Relaxed structures: GaSb/In0.3125Al0.25Ga0.4375As0.75Sb0.25 on GaSb(001)

Each layer is strained to the substrate's lattice, and an alloy is one quasirandom cell.

Bulk In0.3125Al0.25Ga0.4375As0.75Sb0.25, strained in its (001) plane (4 Al, 12 As, 7 Ga, 5 In and 4 Sb atoms), relaxed in r2SCAN+rVV10:
32
Lattice="8.6394 0 0 0 8.6394 0 0 0 11.4015" pbc="T T T"
Ga 0.002 0.019 0.639
Ga 4.311 0.002 0.643
In 0.074 4.313 0.599
Al 4.224 4.328 0.559
As 2.168 8.623 1.935
As 6.456 0.071 2.036
As 2.281 4.338 2.002
Sb 6.355 4.242 2.098
In 2.276 2.141 3.431
In 2.208 6.496 3.505
Ga 6.341 2.056 3.562
In 6.442 6.571 3.641
Sb 8.587 2.227 4.954
As 0.057 6.391 5.034
As 4.347 2.125 5.076
As 4.267 6.502 5.16
Ga 4.222 0.009 6.449
Al 4.226 4.307 6.427
Al 0.116 4.399 6.483
In 0.117 8.564 6.496
As 2.182 4.324 7.906
Sb 6.479 4.339 7.902
Sb 6.382 8.63 7.943
As 2.284 8.634 7.961
Ga 2.192 2.132 9.263
Al 2.206 6.504 9.281
Ga 6.451 2.162 9.399
Ga 6.436 6.485 9.426
As 0.032 2.059 10.598
As 0.022 6.592 10.613
As 4.282 2.159 10.694
As 4.29 6.488 10.709

A superlattice of the two layers (5 Al, 18 As, 34 Ga, 9 In and 30 Sb atoms), relaxed in r2SCAN:
96
Lattice="8.6394 0 0 0 8.6394 0 0 0 35.4405" pbc="T T T"
Ga 4.358 4.302 0.734
Ga 4.329 0.005 0.81
Ga 8.624 4.401 0.791
Ga 0.009 8.559 0.853
Sb 2.182 4.311 2.266
Sb 6.476 4.335 2.318
Sb 2.179 8.637 2.338
Sb 6.478 8.616 2.345
Ga 2.163 2.172 3.826
Ga 6.488 2.161 3.824
Ga 2.19 6.458 3.823
Ga 6.459 6.471 3.864
Sb 4.325 2.164 5.349
Sb 0.013 6.471 5.34
Sb 0.005 2.165 5.35
Sb 4.314 6.473 5.386
Ga 4.317 0.008 6.884
Ga 0.003 4.321 6.87
Ga 4.319 4.31 6.887
Ga 0.005 8.636 6.867
Sb 2.156 0.004 8.404
Sb 6.485 0.002 8.399
Sb 2.155 4.316 8.396
Sb 6.486 4.318 8.39
Ga 2.151 2.167 9.923
Ga 6.483 2.169 9.919
Ga 2.154 6.474 9.916
Ga 6.481 6.471 9.913
Sb 4.317 2.178 11.434
Sb 8.637 2.169 11.448
Sb 4.319 6.462 11.428
Sb 8.635 6.471 11.441
Ga 8.629 -0.001 12.946
Ga 4.321 8.636 12.913
Ga 0.001 4.322 12.984
Ga 4.31 4.323 12.989
Sb 6.46 0.002 14.448
Sb 2.167 8.631 14.426
Sb 2.151 4.328 14.531
Sb 6.478 4.32 14.507
Ga 2.167 2.106 15.985
Ga 6.454 2.134 16.003
Ga 2.152 6.534 16.019
Ga 6.464 6.508 15.996
Sb 4.301 2.128 17.534
Sb 8.636 2.057 17.48
Sb 4.322 6.519 17.529
Sb 8.612 6.588 17.522
Al 4.23 4.329 19.007
In 0.049 4.303 19.091
Ga 4.332 8.638 19.114
Ga 8.596 0.025 19.156
As 2.167 8.619 20.396
As 2.283 4.339 20.457
As 6.435 0.073 20.556
Sb 6.335 4.239 20.588
In 2.278 2.14 21.895
In 2.209 6.495 21.975
Ga 6.328 2.06 22.064
In 6.433 6.564 22.136
Sb 8.59 2.233 23.42
As 0.058 6.39 23.503
As 4.334 2.127 23.557
As 4.258 6.5 23.638
Ga 4.218 0.009 24.922
Al 4.219 4.309 24.896
Al 0.119 4.401 24.947
In 0.116 8.567 24.961
As 2.181 4.325 26.361
Sb 6.478 4.337 26.354
As 2.282 8.633 26.425
Sb 6.38 8.632 26.411
Ga 2.192 2.139 27.71
Al 2.207 6.497 27.73
Ga 6.448 2.17 27.86
Ga 6.434 6.478 27.881
As 0.041 2.068 29.036
As 0.032 6.585 29.048
As 4.273 2.173 29.148
As 4.282 6.476 29.16
In 0.097 4.315 30.443
Al 4.217 4.329 30.439
Ga 0.017 0.019 30.454
Ga 4.303 0.002 30.467
As 6.465 0.071 31.804
As 2.169 8.627 31.774
Sb 6.384 4.24 31.932
As 2.272 4.342 31.899
Ga 6.379 2.023 33.343
In 2.273 2.124 33.304
In 2.191 6.524 33.38
In 6.471 6.6 33.418
Sb 8.564 2.126 34.823
As 4.415 2.104 34.853
As 0.018 6.51 34.904
As 4.323 6.515 34.939
